Relaxed structures: Ti3Ru4Al

In Ti3Ru4Al, a fraction x of the Ru atoms was replaced by Co. Every composition used one cell of 16 atoms with 8 of these sites, and the atoms and the lattice relaxed.

Ti3Ru4Al (Fmmm), relaxed in r2SCAN:
{"group": "Fmmm", "cell": {"a": 6.083, "b": 6.089, "c": 12.191}, "sites": [["Al", "4b", 0, 0, 0.5], ["Ru", "16j", 0.25, 0.25, 0.1257], ["Ti", "4a", 0, 0, 0], ["Ti", "8i", 0, 0, 0.2538]]}

Ti3Ru4Al (Fmmm), relaxed in PBEsol:
{"group": "Fmmm", "cell": {"a": 6.049, "b": 6.055, "c": 12.127}, "sites": [["Al", "4b", 0, 0, 0.5], ["Ru", "16j", 0.25, 0.25, 0.1259], ["Ti", "4a", 0, 0, 0], ["Ti", "8i", 0, 0, 0.2534]]}

Ti3Ru4Al (Fmmm), relaxed in HSE06:
{"group": "Fmmm", "cell": {"a": 6.057, "b": 6.066, "c": 12.142}, "sites": [["Al", "4b", 0, 0, 0.5], ["Ru", "16j", 0.25, 0.25, 0.1258], ["Ti", "4a", 0, 0, 0], ["Ti", "8i", 0, 0, 0.2542]]}

Ti6CoRu7Al2 (C2), relaxed in PBEsol:
{"group": "C2", "cell": {"a": 6.032, "b": 12.064, "c": 6.03, "beta": 90.16}, "sites": [["Al", "4c", 0.248, 0.2507, 0.7482], ["Co", "2b", 0, 0.377, 0.5], ["Ru", "2a", 0, 0.1239, 0], ["Ru", "2a", 0, 0.376, 0], ["Ru", "2a", 0, 0.6241, 0], ["Ru", "2a", 0, 0.8756, 0], ["Ru", "2b", 0, 0.1249, 0.5], ["Ru", "2b", 0, 0.623, 0.5], ["Ru", "2b", 0, 0.8759, 0.5], ["Ti", "4c", 0.2486, 0.496, 0.7481], ["Ti", "4c", 0.2497, 0.2499, 0.2498], ["Ti", "4c", 0.2498, 0.0032, 0.751]]}

Ti6CoRu7Al2 (C2), relaxed in HSE06:
{"group": "C2", "cell": {"a": 6.043, "b": 12.082, "c": 6.041, "beta": 90.13}, "sites": [["Al", "4c", 0.2488, 0.2505, 0.7487], ["Co", "2b", 0, 0.3763, 0.5], ["Ru", "2a", 0, 0.1239, 0], ["Ru", "2a", 0, 0.3759, 0], ["Ru", "2a", 0, 0.6242, 0], ["Ru", "2a", 0, 0.8757, 0], ["Ru", "2b", 0, 0.1254, 0.5], ["Ru", "2b", 0, 0.6224, 0.5], ["Ru", "2b", 0, 0.8759, 0.5], ["Ti", "4c", 0.249, 0.4957, 0.7488], ["Ti", "4c", 0.2494, 0.0042, 0.751], ["Ti", "4c", 0.2496, 0.7498, 0.7508]]}

Ti3Co2Ru2Al (C2/m), spin-polarized, relaxed in r2SCAN:
{"group": "C2/m", "cell": {"a": 5.998, "b": 12.028, "c": 4.219, "beta": 134.68}, "sites": [["Al", "2b", 0, 0.5, 0], ["Co", "4h", 0, 0.3749, 0.5], ["Ru", "4h", 0, 0.1274, 0.5], ["Ti", "2a", 0, 0, 0], ["Ti", "4g", 0, 0.2534, 0]]}

Ti3Co2Ru2Al (C2/m), spin-polarized, relaxed in PBEsol:
{"group": "C2/m", "cell": {"a": 5.937, "b": 11.952, "c": 4.174, "beta": 134.66}, "sites": [["Al", "2b", 0, 0.5, 0], ["Co", "4h", 0, 0.3748, 0.5], ["Ru", "4h", 0, 0.1272, 0.5], ["Ti", "2a", 0, 0, 0], ["Ti", "4g", 0, 0.253, 0]]}

Ti3Co4Al (Fmmm), spin-polarized, relaxed in r2SCAN:
{"group": "Fmmm", "cell": {"a": 5.898, "b": 5.909, "c": 11.807}, "sites": [["Al", "4b", 0, 0, 0.5], ["Co", "16j", 0.25, 0.25, 0.1265], ["Ti", "4a", 0, 0, 0], ["Ti", "8i", 0, 0, 0.2558]]}

Ti3Co4Al (Fmmm), spin-polarized, relaxed in PBEsol:
{"group": "Fmmm", "cell": {"a": 5.829, "b": 5.839, "c": 11.666}, "sites": [["Al", "4b", 0, 0, 0.5], ["Co", "16j", 0.25, 0.25, 0.1265], ["Ti", "4a", 0, 0, 0], ["Ti", "8i", 0, 0, 0.255]]}
